Relaxed structures from a DFT study of Be on Si's site in SiO2 (P3221)

They can include metastable forms and reference structures, such as a clean host or a free molecule. Learned potentials proposed many of the starting structures, and made any amorphous part.

A periodic cell (BeO96Si47), relaxed in HSE06:
144
Lattice="-12.2981 4.2602 0 -2.4596 -12.7805 0 7.3788 4.2602 10.8321" pbc="T T T"
Si -8.599 -6.288 0.035
Si -3.647 -6.295 0.047
Si -6.07 -1.997 0.006
O -2.528 -10.617 0.342
O -7.096 -6.159 0.61
O -2.163 -6.106 0.633
O -9.457 -1.797 0.611
O -4.603 -1.726 0.609
O -7.098 2.549 0.62
O -4.92 -9.935 0.721
O -12.008 2.534 0.713
O -12.138 -6.243 0.861
O -2.16 -2.569 1.065
O -11.945 -2.393 1.121
O -4.724 1.684 1.112
O -9.529 1.814 1.093
O -4.631 -6.765 1.227
O -9.547 -6.739 1.241
O -7.032 -2.485 1.208
Si -3.727 -10.527 1.581
Si -3.574 -2.223 1.744
Si -6.108 -6.528 1.829
Si -1.088 -6.444 1.788
Si -8.51 -2.286 1.819
Si -10.938 2.037 1.815
Si -6.145 2.009 1.795
Si -11.018 -6.575 1.904
O -1.596 0.807 2.207
O -6.699 0.65 2.448
O -1.451 -7.803 2.548
O -9.052 -3.656 2.461
O -4.131 -3.547 2.458
O -11.397 0.636 2.46
O -6.58 -7.867 2.587
O -11.296 -7.971 2.682
O -3.296 -9.583 2.765
O -3.386 -1.036 2.819
O -6.052 -5.308 2.882
O -1.079 -5.259 2.874
O -10.936 -5.402 3.026
O -8.49 -1.17 2.984
O 1.476 -1.134 2.997
O -6.004 3.12 2.95
Si -2.464 0.126 3.43
Si -2.464 -8.478 3.581
Si -9.989 -4.266 3.63
Si -5.079 -4.227 3.569
Si -0.099 -4.201 3.582
Si -7.575 -0.015 3.622
Si -7.569 -8.537 3.672
Si -9.876 4.204 3.738
O -3.522 -7.419 4.159
O -1.001 -3.021 4.192
O -3.431 1.196 4.153
O -8.526 -7.42 4.318
O -10.903 -3.108 4.282
O -5.995 -3.113 4.273
O -8.519 1.085 4.317
O 1.458 1.1 4.315
O -1.47 -0.481 4.544
O -4.135 -4.92 4.674
O -1.653 -9.172 4.777
O -9.048 -4.88 4.79
O 0.756 -4.88 4.766
O -6.597 -0.616 4.754
O -4.25 3.558 4.857
O -9.047 3.54 4.961
Si -3.613 -6.296 5.314
Si -1.082 -1.856 5.299
Si -8.552 -6.262 5.442
Si 1.29 -6.244 5.429
Si -6.087 -1.989 5.419
Si -3.658 2.174 5.427
Si 1.323 2.238 5.444
Si -8.578 2.118 5.552
O -2.147 -6.087 5.935
O -7.072 -6.032 6.022
O 0.338 -1.652 6.03
O -9.566 -1.725 6.099
O -4.658 -1.706 6.085
O -2.232 2.45 6.114
O 2.748 2.506 6.137
O -7.152 2.203 6.29
O -2.153 -2.283 6.414
O -4.608 -6.812 6.464
O -4.66 1.537 6.541
O 0.288 -6.724 6.601
O -7.114 -2.487 6.553
O 0.271 1.759 6.564
O -7.077 6.056 6.636
O 2.669 -2.656 6.656
Si -6.032 -6.519 7.153
Si -1.207 -6.529 7.165
Si -8.556 -2.292 7.217
Si 1.225 -2.251 7.236
Si -3.574 -2.221 7.163
Si -1.171 1.985 7.235
Si 3.763 2.007 7.281
Si -6.025 1.812 7.37
O -3.955 -3.688 7.704
O -1.683 -7.914 7.833
O -9.079 -3.679 7.832
O 0.564 -3.581 7.842
O -4.087 4.883 7.803
O -1.63 0.596 7.899
O 3.261 0.618 7.923
O -5.896 -5.382 8.273
O -1.277 -5.374 8.286
O -6.458 0.498 8.261
O 3.807 -5.475 8.43
O -3.495 -1.166 8.384
O 1.369 -1.144 8.396
O -5.859 3.047 8.392
O -1.096 3.118 8.376
O 3.816 3.122 8.449
Si -4.966 -4.2 8.88
Si 2.334 -8.529 9.043
Si -0.374 -4.238 8.972
Si -2.581 -0.023 9.046
Si -4.962 4.247 8.988
Si -0.15 4.255 9.007
Si 2.306 -0.018 9.056
Si 4.661 -4.375 9.183
O -5.828 -2.992 9.404
O -1.066 5.407 9.642
O 1.467 -7.352 9.714
O 3.747 -3.188 9.738
O -1.278 -3.112 9.668
O -3.527 1.132 9.658
O 1.37 1.113 9.709
O -5.895 5.378 9.651
O -4.089 -4.851 10.082
O 0.536 -4.918 10.107
O -3.982 3.672 10.129
O 3.234 -0.665 10.209
O -1.675 -0.614 10.241
O 0.779 3.623 10.165
O 5.759 3.617 10.163
O 5.329 -5.084 10.629
Be -5.794 -2.234 10.681
Si 1.14 -6.219 10.802
Si 6.273 2.234 10.807
Si -3.534 2.28 10.794
Si -1.152 6.566 10.761

A periodic cell (BeO96Si47, charge +1, net moment 1 μB), relaxed in HSE06:
144
Lattice="-12.2981 4.2602 0 -2.4596 -12.7805 0 7.3788 4.2602 10.8321" pbc="T T T"
Si -6.059 -1.996 0.007
Si -3.654 -6.264 0.058
O -2.532 -10.581 0.375
O -7.082 -6.14 0.626
O -2.157 -6.102 0.616
O -9.469 -1.77 0.63
O -4.589 -1.737 0.606
O -4.913 -9.913 0.686
O -12.007 2.546 0.692
O -7.07 2.478 0.668
O -12.036 -6.153 0.755
O -2.151 -2.562 1.108
O -11.954 -2.421 1.128
O -9.535 1.818 1.109
O -9.524 -6.819 1.17
O -7.032 -2.471 1.206
O -4.679 1.683 1.151
O -4.619 -6.73 1.255
Si -3.777 -10.506 1.611
Si -1.1 -6.45 1.787
Si -8.505 -2.267 1.821
Si -3.58 -2.222 1.762
Si -10.96 2.029 1.808
Si -6.101 1.975 1.846
Si -10.932 -6.611 1.89
Si -6.1 -6.515 1.853
O -1.619 0.816 2.204
O -11.427 0.63 2.441
O -1.495 -7.818 2.528
O -9.048 -3.647 2.452
O -4.154 -3.541 2.472
O -6.628 0.613 2.51
O -11.375 -7.981 2.581
O -6.571 -7.868 2.587
O -3.343 -9.57 2.794
O -3.404 -1.033 2.837
O -10.927 -5.403 2.947
O -6.067 -5.307 2.919
O -1.088 -5.28 2.887
O -8.48 -1.165 2.999
O 1.441 -1.14 2.995
O -5.987 3.114 2.979
Si -2.471 0.123 3.439
Si -2.497 -8.46 3.598
Si -9.989 -4.256 3.61
Si -5.094 -4.213 3.592
Si -0.106 -4.212 3.582
Si -7.544 -8.54 3.687
Si -7.565 -0.02 3.656
Si -9.91 4.204 3.712
O -3.548 -7.401 4.186
O -1.003 -3.038 4.209
O -3.424 1.199 4.167
O -8.503 -7.416 4.327
O -10.931 -3.129 4.261
O -6.017 -3.105 4.302
O -8.509 1.111 4.3
O 1.461 1.134 4.271
O -1.45 -0.484 4.528
O -4.139 -4.892 4.697
O 0.777 -4.888 4.748
O -1.665 -9.159 4.777
O -9.081 -4.904 4.769
O -6.641 -0.619 4.833
O -9.03 3.574 4.91
O -4.219 3.572 4.875
Si -3.618 -6.268 5.334
Si -1.06 -1.852 5.295
Si 1.292 -6.258 5.411
Si -3.64 2.178 5.44
Si 1.323 2.248 5.431
Si -8.554 -6.261 5.454
Si -6.092 -1.993 5.459
Si -8.555 2.157 5.524
O -2.14 -6.079 5.931
O 0.365 -1.656 6.018
O -7.09 -5.985 6.062
O -9.546 -1.768 6.064
O -4.65 -1.708 6.098
O -2.213 2.447 6.125
O 2.756 2.511 6.108
O -7.123 2.259 6.248
O -2.127 -2.248 6.428
O -4.609 -6.747 6.508
O 0.287 1.739 6.55
O 0.298 -6.725 6.592
O -7.085 -2.5 6.631
O -4.648 1.544 6.551
O -7.082 6.053 6.64
O 2.712 -2.606 6.652
Si -6.039 -6.464 7.186
Si -1.197 -6.522 7.157
Si -8.563 -2.302 7.219
Si -3.545 -2.183 7.167
Si 1.254 -2.247 7.228
Si -1.147 1.974 7.236
Si -6.022 1.853 7.349
Si 3.752 2.009 7.273
O -3.915 -3.652 7.731
O -1.678 -7.9 7.834
O 0.632 -3.605 7.821
O 3.22 -7.938 7.858
O -1.609 0.587 7.908
O 3.238 0.62 7.905
O -4.078 4.949 7.861
O -6.499 0.543 8.239
O -1.263 -5.353 8.265
O -5.891 -5.299 8.305
O 3.786 -5.462 8.423
O 1.365 -1.153 8.407
O -3.498 -1.142 8.4
O -5.852 3.079 8.376
O -1.063 3.102 8.379
O 3.798 3.124 8.44
Si -4.838 -4.244 8.91
Si -0.34 -4.23 8.942
Si -0.127 4.244 9.008
Si -4.976 4.274 9.01
Si 2.307 -8.53 9.052
Si 4.609 -4.319 9.14
Si -2.573 0 9.057
Si 2.297 -0.011 9.052
O -1.224 -3.061 9.6
O -5.621 -3.005 9.61
O 1.44 -7.342 9.705
O 1.357 1.115 9.707
O -3.518 1.157 9.662
O -5.934 5.388 9.664
O -1.065 5.37 9.664
O 3.7 -3.171 9.754
O -3.973 -4.892 10.09
O 0.509 -4.913 10.121
O 3.235 -0.64 10.209
O 0.812 3.633 10.166
O 5.727 3.625 10.184
O -4.014 3.686 10.16
O -1.689 -0.6 10.27
O 5.327 -5.06 10.596
Be -5.889 -2.066 10.735
Si 1.13 -6.214 10.801
Si -1.175 -2.018 10.828
Si 6.252 2.241 10.823
Si -3.543 2.295 10.809
Si -1.112 6.504 10.8

A periodic cell (BeO96Si47, charge -2), relaxed in HSE06:
144
Lattice="-12.2981 4.2602 0 -2.4596 -12.7805 0 7.3788 4.2602 10.8321" pbc="T T T"
Si -6.03 -10.521 0.028
Si -8.552 -6.283 0.04
Be -13.434 -6.214 0.003
Si -6.083 -1.998 0.002
O -11.919 -6.007 0.534
O -7.065 -6.027 0.625
O -2.174 -6.02 0.638
O -9.549 -1.772 0.638
O -7.086 2.529 0.633
O -4.599 -10.297 0.679
O -4.635 -1.76 0.658
O -12.003 2.464 0.655
O -4.616 -6.781 1.139
O -2.171 -2.501 1.147
O -2.059 -11.031 1.224
O -9.49 -6.752 1.246
O -12.002 -2.485 1.164
O -7.092 -2.503 1.153
O -9.529 1.777 1.156
O -4.629 1.769 1.151
Si -11.047 -6.486 1.719
Si -3.484 -10.795 1.776
Si -6.065 -6.527 1.783
Si -1.169 -6.528 1.79
Si -8.549 -2.264 1.8
Si -3.613 -2.249 1.808
Si -10.978 2.015 1.809
Si -6.082 2.022 1.786
O -6.611 0.641 2.427
O -11.49 -7.878 2.455
O -6.595 -7.892 2.452
O -1.679 -7.864 2.5
O -9.056 -3.636 2.456
O -4.126 -3.628 2.459
O -11.47 0.625 2.465
O -1.667 0.633 2.455
O -5.984 -5.403 2.941
O -1.082 -5.371 2.924
O -8.464 -1.132 2.945
O -3.564 -9.667 2.978
O -10.936 -5.41 2.965
O -3.535 -1.131 2.961
O 1.386 -1.137 2.972
O -5.998 3.123 2.963
Si -7.517 -8.524 3.611
Si -2.621 -8.546 3.609
Si -10.002 -4.289 3.596
Si -5.06 -4.269 3.607
Si -0.136 -4.262 3.594
Si -7.523 0.002 3.592
Si -2.588 0.015 3.597
Si -9.972 4.285 3.582
O -1.063 -3.116 4.239
O -8.44 -7.399 4.29
O -3.55 -7.408 4.289
O -10.905 -3.132 4.266
O -6.005 -3.141 4.252
O -8.457 1.126 4.26
O -3.548 1.12 4.272
O 1.381 1.112 4.301
O -6.571 -0.635 4.723
O -9.041 3.634 4.744
O -1.678 -9.152 4.779
O -9.044 -4.893 4.752
O -4.128 -4.901 4.758
O 0.771 -4.903 4.764
O -1.686 -0.632 4.774
O -4.117 3.624 4.757
Si -8.526 -6.257 5.423
Si -3.623 -6.277 5.428
Si 1.308 -6.273 5.42
Si -6.082 -2.011 5.407
Si -1.176 -2.014 5.414
Si -3.622 2.244 5.421
Si -8.542 2.261 5.406
Si 1.299 2.254 5.424
O -7.08 -6.005 6.079
O -2.171 -6.022 6.08
O -4.632 -1.78 6.052
O 0.262 -1.764 6.09
O -9.556 -1.747 6.084
O -7.098 2.493 6.072
O -2.177 2.479 6.09
O 2.747 2.506 6.087
O -7.114 -2.49 6.535
O -2.192 -2.549 6.539
O 2.725 -2.493 6.543
O -4.634 -6.756 6.585
O 0.287 -6.772 6.567
O -4.643 1.766 6.568
O 0.293 1.773 6.594
O -7.083 6.039 6.579
Si -1.155 -6.515 7.229
Si -3.638 -2.298 7.222
Si 1.294 -2.251 7.228
Si -6.098 1.974 7.235
Si -1.16 2 7.245
Si 3.766 2.02 7.234
Si -6.076 -6.487 7.255
Si -8.53 -2.223 7.251
O -1.672 -7.892 7.883
O 3.236 -7.88 7.861
O -4.145 -3.67 7.86
O 0.782 -3.619 7.896
O -6.603 0.605 7.868
O -1.648 0.626 7.913
O 3.265 0.638 7.893
O -4.143 4.892 7.864
O -3.51 -1.14 8.327
O -6.004 -5.397 8.412
O -1.056 -5.403 8.388
O 3.827 -5.359 8.379
O 1.388 -1.116 8.369
O -6.009 3.124 8.369
O -1.089 3.141 8.387
O 3.84 3.143 8.386
Si 2.329 -8.503 9.033
Si -2.612 -0.03 9.041
Si 2.321 0.008 9.039
Si -5.069 4.253 9.017
Si -0.156 4.278 9.039
Si -0.135 -4.263 9.057
Si -5.155 -4.153 9.073
Si -7.481 -0.024 9.114
O 3.815 -3.061 9.586
O -6.072 -3.033 9.616
O 1.386 -7.382 9.694
O -1.088 -3.149 9.712
O -3.536 1.129 9.665
O 1.378 1.154 9.667
O -6.005 5.383 9.679
O -1.08 5.418 9.682
O -4.159 -4.854 10.175
O 0.81 -4.888 10.2
O -1.67 -0.649 10.192
O 3.225 -0.607 10.219
O -4.131 3.62 10.167
O 0.775 3.642 10.194
O 5.706 3.62 10.178
O -6.636 -0.542 10.303
Si 3.763 -2.022 10.799
Si -3.627 2.238 10.823
Si 6.229 2.253 10.829
Si -1.172 6.573 10.816

A periodic cell (BeO96Si47, charge +1, net moment 1 μB), relaxed in HSE06:
144
Lattice="-12.2981 4.2602 0 -2.4596 -12.7805 0 7.3788 4.2602 10.8321" pbc="T T T"
Si -6.063 -2.003 0.002
Si -3.659 -6.271 0.054
O -2.536 -10.587 0.373
O -7.086 -6.147 0.622
O -2.161 -6.109 0.612
O -9.474 -1.778 0.626
O -4.594 -1.744 0.601
O -4.918 -9.921 0.682
O -12.011 2.538 0.688
O -7.074 2.471 0.664
O -12.041 -6.16 0.751
O -2.156 -2.569 1.104
O -11.958 -2.429 1.124
O -4.683 1.676 1.147
O -9.54 1.811 1.105
O -9.528 -6.826 1.166
O -7.036 -2.478 1.201
O -4.623 -6.737 1.251
Si -3.782 -10.513 1.607
Si -6.105 -6.522 1.849
Si -1.104 -6.457 1.783
Si -8.509 -2.274 1.817
Si -3.585 -2.229 1.758
Si -10.964 2.022 1.803
Si -6.105 1.968 1.842
Si -10.936 -6.618 1.885
O -1.624 0.809 2.2
O -9.052 -3.654 2.448
O -11.432 0.623 2.437
O -1.5 -7.825 2.524
O -4.159 -3.549 2.468
O -6.632 0.606 2.506
O -11.379 -7.988 2.577
O -6.576 -7.875 2.583
O -3.348 -9.577 2.791
O -3.408 -1.04 2.833
O -10.931 -5.41 2.942
O -6.071 -5.314 2.915
O -1.093 -5.287 2.882
O -8.485 -1.172 2.995
O 1.436 -1.147 2.99
O -5.991 3.107 2.974
Si -2.476 0.116 3.435
Si -2.502 -8.467 3.594
Si -9.993 -4.263 3.605
Si -5.099 -4.22 3.587
Si -0.111 -4.219 3.578
Si -7.548 -8.547 3.683
Si -7.57 -0.027 3.652
Si -9.914 4.197 3.707
O -3.553 -7.408 4.182
O -1.008 -3.045 4.205
O -3.429 1.192 4.163
O -8.507 -7.423 4.322
O -10.936 -3.136 4.257
O -6.021 -3.112 4.297
O -8.514 1.104 4.296
O 1.457 1.127 4.266
O -1.455 -0.491 4.524
O -4.144 -4.899 4.693
O 0.773 -4.896 4.744
O -1.67 -9.166 4.773
O -9.086 -4.911 4.765
O -6.646 -0.627 4.829
O -9.035 3.567 4.906
O -4.223 3.564 4.871
Si -3.623 -6.275 5.33
Si -1.064 -1.859 5.291
Si -8.559 -6.269 5.45
Si 1.288 -6.265 5.407
Si -3.645 2.171 5.436
Si 1.319 2.241 5.426
Si -6.097 -2 5.455
Si -8.56 2.15 5.52
O -2.145 -6.086 5.927
O 0.36 -1.663 6.014
O -7.094 -5.992 6.058
O -9.551 -1.776 6.06
O -4.654 -1.716 6.094
O -2.217 2.44 6.121
O 2.752 2.503 6.104
O -7.127 2.252 6.244
O -2.131 -2.255 6.424
O -4.614 -6.753 6.504
O -4.653 1.537 6.546
O 0.282 1.732 6.545
O 0.293 -6.733 6.588
O 2.707 -2.613 6.648
O -7.09 -2.507 6.626
O -7.087 6.045 6.636
Si -6.044 -6.471 7.182
Si -1.201 -6.53 7.152
Si -8.568 -2.309 7.215
Si 1.25 -2.254 7.224
Si -3.549 -2.19 7.163
Si -1.152 1.966 7.232
Si -6.026 1.846 7.345
Si 3.747 2.002 7.268
O -3.92 -3.659 7.727
O -1.683 -7.907 7.83
O 0.627 -3.613 7.817
O 3.216 -7.945 7.854
O -1.614 0.58 7.904
O 3.233 0.613 7.901
O -4.082 4.942 7.858
O -6.504 0.536 8.235
O -1.267 -5.36 8.261
O -5.896 -5.306 8.301
O 3.781 -5.47 8.419
O 1.36 -1.16 8.402
O -3.503 -1.149 8.396
O -5.857 3.072 8.371
O -1.067 3.094 8.375
O 3.794 3.117 8.435
Si -4.842 -4.251 8.906
Si -0.344 -4.238 8.937
Si 2.302 -8.538 9.048
Si 2.292 -0.018 9.047
Si -0.131 4.237 9.003
Si -4.98 4.266 9.006
Si 4.604 -4.326 9.136
Si -2.577 -0.007 9.052
O -1.228 -3.068 9.596
O -5.625 -3.012 9.606
O 1.436 -7.35 9.701
O 3.695 -3.179 9.75
O -3.522 1.149 9.658
O 1.352 1.108 9.703
O -5.939 5.38 9.66
O -1.07 5.362 9.66
O -3.977 -4.9 10.086
O 0.504 -4.92 10.118
O 3.23 -0.648 10.204
O 0.808 3.626 10.161
O 5.722 3.618 10.18
O -4.019 3.679 10.156
O -1.694 -0.607 10.266
O 5.323 -5.067 10.592
Be -5.893 -2.073 10.731
Si 1.125 -6.221 10.797
Si -1.179 -2.025 10.823
Si 6.247 2.234 10.819
Si -3.548 2.288 10.805
Si -1.117 6.497 10.796

A periodic cell (BeO96Si47, charge -1, net moment 1 μB), relaxed in HSE06:
144
Lattice="-12.2981 4.2602 0 -2.4596 -12.7805 0 7.3788 4.2602 10.8321" pbc="T T T"
Si -8.548 -6.275 0.033
Si -3.62 -6.284 0.004
O -11.915 -6.083 0.585
O -7.048 -6.06 0.599
O -2.157 -6.043 0.628
O -9.521 -1.782 0.629
O -4.617 -1.752 0.631
O -7.093 2.519 0.626
O -4.718 -10.172 0.668
O -12.009 2.502 0.666
O -2.214 -10.83 0.954
O -11.982 -2.478 1.15
O -2.163 -2.539 1.114
O -4.664 1.729 1.132
O -9.535 1.778 1.125
O -4.606 -6.76 1.189
O -7.069 -2.488 1.167
O -9.46 -6.748 1.262
Si -3.614 -10.679 1.724
Si -11 -6.513 1.765
Si -6.075 -6.517 1.799
Si -1.139 -6.512 1.789
Si -8.532 -2.269 1.804
Si -3.597 -2.246 1.778
Si -10.97 2.021 1.8
Si -6.105 2.008 1.788
O -6.635 0.636 2.44
O -1.619 0.691 2.38
O -11.432 -7.904 2.503
O -6.592 -7.878 2.484
O -1.631 -7.865 2.489
O -9.045 -3.643 2.455
O -4.132 -3.602 2.454
O -11.461 0.632 2.452
O -3.539 -9.618 2.94
O -6.017 -5.364 2.927
O -1.07 -5.359 2.919
O -3.474 -1.098 2.899
O -10.93 -5.404 2.971
O -8.474 -1.146 2.961
O 1.416 -1.128 2.962
O -5.998 3.119 2.951
Si -2.539 0.046 3.539
Si -7.535 -8.527 3.62
Si -2.591 -8.508 3.603
Si -9.99 -4.281 3.604
Si -5.075 -4.243 3.594
Si -0.122 -4.249 3.589
Si -7.545 -0.002 3.606
Si -9.935 4.262 3.619
O -3.541 -7.375 4.239
O -6.008 -3.109 4.248
O -1.049 -3.098 4.223
O -3.5 1.147 4.217
O -8.475 -7.411 4.29
O -10.896 -3.124 4.272
O -8.487 1.122 4.265
O 1.403 1.128 4.263
O -4.144 -4.882 4.742
O -1.607 -0.588 4.693
O -1.688 -9.154 4.774
O -9.043 -4.893 4.762
O 0.784 -4.891 4.758
O -6.594 -0.615 4.754
O -9.05 3.613 4.812
O -4.156 3.607 4.779
Si -8.537 -6.267 5.423
Si -3.621 -6.257 5.393
Si 1.308 -6.261 5.422
Si -6.085 -1.995 5.413
Si -1.141 -1.97 5.372
Si -8.557 2.22 5.445
Si -3.629 2.225 5.41
Si 1.299 2.249 5.412
O -2.162 -6.021 6.027
O -7.08 -6.03 6.058
O -4.638 -1.751 6.061
O -9.556 -1.738 6.1
O 0.297 -1.736 6.055
O -7.112 2.402 6.127
O -2.191 2.47 6.088
O 2.74 2.499 6.085
O -4.619 -6.769 6.544
O -7.107 -2.493 6.547
O -2.171 -2.46 6.502
O -4.646 1.684 6.542
O 0.286 -6.749 6.572
O 2.72 -2.545 6.584
O 0.283 1.748 6.562
O -7.088 6.036 6.588
Si -6.06 -6.508 7.217
Si -1.175 -6.514 7.201
Si -8.534 -2.257 7.243
Si -3.615 -2.276 7.2
Si 1.274 -2.257 7.224
Si -1.162 1.983 7.23
Si 3.756 2.009 7.234
Si -6.068 1.932 7.263
O -1.682 -7.897 7.848
O -4.077 -3.69 7.794
O -4.109 4.875 7.843
O 3.233 -7.909 7.853
O 0.714 -3.617 7.87
O -1.651 0.606 7.895
O 3.253 0.626 7.888
O -6.546 0.579 7.995
O -5.973 -5.402 8.363
O -1.137 -5.392 8.356
O 3.835 -5.415 8.412
O -3.511 -1.159 8.356
O 1.376 -1.134 8.375
O -5.958 3.103 8.367
O -1.079 3.117 8.373
O 3.822 3.129 8.391
Si 2.316 -8.519 9.027
Si -5.08 -4.188 8.995
Si -0.223 -4.249 9.021
Si -2.603 -0.031 9.04
Si 2.314 -0.008 9.036
Si -5.029 4.251 9.006
Si -0.149 4.262 9.014
Si -7.532 -0.052 9.125
O -5.975 -3.035 9.534
O 1.392 -7.373 9.675
O -1.152 -3.121 9.684
O 3.792 -3.14 9.676
O -3.537 1.128 9.657
O 1.376 1.129 9.682
O -5.962 5.39 9.654
O -1.077 5.397 9.663
O -4.127 -4.869 10.133
O 0.702 -4.89 10.171
O -1.672 -0.629 10.212
O 3.239 -0.64 10.194
O -4.095 3.631 10.164
O 0.791 3.633 10.166
O 5.7 3.619 10.178
O -6.638 -0.615 10.354
Be -5.9 -2.033 10.719
Si 1.255 -6.249 10.822
Si -3.598 2.245 10.815
Si 6.239 2.247 10.814
Si 1.305 2.261 10.828
Si -1.165 6.553 10.79

A periodic cell (BeO96Si47, charge -2), relaxed in HSE06:
144
Lattice="-12.2981 4.2602 0 -2.4596 -12.7805 0 7.3788 4.2602 10.8321" pbc="T T T"
Si -6.027 -10.524 0.025
Si -8.55 -6.285 0.037
Be -13.43 -6.216 0
O -11.916 -6.008 0.529
O -7.062 -6.029 0.622
O -2.172 -6.022 0.634
O -9.547 -1.775 0.634
O -7.082 2.526 0.63
O -4.596 -10.301 0.674
O -4.632 -1.761 0.655
O -12 2.461 0.651
O -4.613 -6.783 1.135
O -7.089 -2.506 1.149
O -2.168 -2.503 1.145
O -4.626 1.767 1.149
O -2.055 -11.032 1.221
O -9.487 -6.754 1.243
O -11.999 -2.487 1.16
O -9.525 1.775 1.153
Si -11.045 -6.487 1.715
Si -3.481 -10.797 1.773
Si -6.062 -6.53 1.78
Si -1.166 -6.53 1.786
Si -8.546 -2.267 1.796
Si -3.61 -2.251 1.805
Si -10.975 2.012 1.806
Si -6.079 2.021 1.783
O -6.592 -7.894 2.447
O -6.608 0.639 2.424
O -11.488 -7.879 2.452
O -1.677 -7.865 2.496
O -9.052 -3.639 2.453
O -4.124 -3.63 2.456
O -11.467 0.622 2.462
O -1.664 0.63 2.452
O -5.981 -5.406 2.938
O -1.079 -5.373 2.921
O -8.462 -1.134 2.941
O -3.562 -9.669 2.974
O -10.934 -5.412 2.961
O -3.532 -1.132 2.957
O 1.389 -1.139 2.968
O -5.995 3.121 2.96
Si -7.515 -8.525 3.607
Si -2.618 -8.548 3.605
Si -9.999 -4.291 3.592
Si -5.057 -4.272 3.603
Si -0.133 -4.264 3.591
Si -7.52 0 3.589
Si -2.585 0.013 3.593
Si -9.969 4.282 3.578
O -6.003 -3.145 4.249
O -1.06 -3.117 4.236
O -8.436 -7.399 4.286
O -3.547 -7.41 4.286
O -10.902 -3.133 4.262
O -8.454 1.123 4.258
O -3.545 1.119 4.269
O 1.384 1.109 4.298
O -9.043 -4.895 4.75
O -6.569 -0.638 4.72
O -9.038 3.631 4.74
O -1.675 -9.155 4.774
O -4.125 -4.903 4.755
O 0.773 -4.905 4.761
O -1.684 -0.634 4.771
O -4.114 3.622 4.754
Si -8.523 -6.259 5.419
Si -3.62 -6.279 5.425
Si 1.31 -6.275 5.416
Si -6.08 -2.014 5.403
Si -1.174 -2.016 5.41
Si -3.619 2.243 5.417
Si -8.54 2.259 5.403
Si 1.302 2.251 5.421
O -4.63 -1.783 6.048
O -7.078 -6.006 6.076
O -2.169 -6.024 6.077
O 0.264 -1.766 6.087
O -9.554 -1.749 6.081
O -7.096 2.491 6.069
O -2.174 2.478 6.087
O 2.749 2.503 6.084
O -2.19 -2.552 6.535
O -7.111 -2.493 6.533
O 2.727 -2.494 6.539
O -4.632 -6.758 6.581
O 0.289 -6.775 6.563
O -4.64 1.764 6.565
O 0.296 1.771 6.591
O -7.081 6.035 6.575
Si -1.152 -6.518 7.225
Si -3.636 -2.301 7.218
Si 1.297 -2.253 7.225
Si -8.528 -2.225 7.248
Si -6.095 1.971 7.232
Si -1.157 1.998 7.242
Si 3.769 2.017 7.23
Si -6.074 -6.489 7.252
O -1.669 -7.895 7.879
O 3.238 -7.882 7.858
O -4.143 -3.672 7.857
O 0.785 -3.621 7.893
O -6.599 0.602 7.864
O -1.646 0.625 7.909
O 3.268 0.636 7.889
O -4.141 4.89 7.86
O -3.507 -1.142 8.323
O -6.001 -5.399 8.41
O -1.052 -5.406 8.385
O 3.829 -5.361 8.376
O 1.391 -1.118 8.366
O -6.005 3.12 8.366
O -1.087 3.139 8.384
O 3.843 3.139 8.382
Si 2.332 -8.506 9.03
Si -2.609 -0.032 9.037
Si 2.324 0.006 9.036
Si -5.066 4.25 9.014
Si -0.154 4.276 9.035
Si -0.132 -4.266 9.054
Si -5.152 -4.155 9.07
Si -7.478 -0.026 9.111
O 3.819 -3.063 9.582
O -6.069 -3.035 9.614
O 1.388 -7.386 9.691
O -1.085 -3.152 9.71
O -3.533 1.126 9.661
O 1.381 1.152 9.663
O -6.003 5.379 9.676
O -1.077 5.417 9.679
O -4.156 -4.856 10.172
O 0.814 -4.891 10.196
O -1.667 -0.652 10.188
O 3.228 -0.609 10.215
O -4.128 3.618 10.163
O 0.778 3.64 10.191
O 5.71 3.617 10.174
O -6.633 -0.544 10.299
Si 3.766 -2.024 10.795
Si -3.625 2.235 10.82
Si 6.232 2.25 10.826
Si 1.299 2.26 10.831
Si -1.169 6.571 10.813
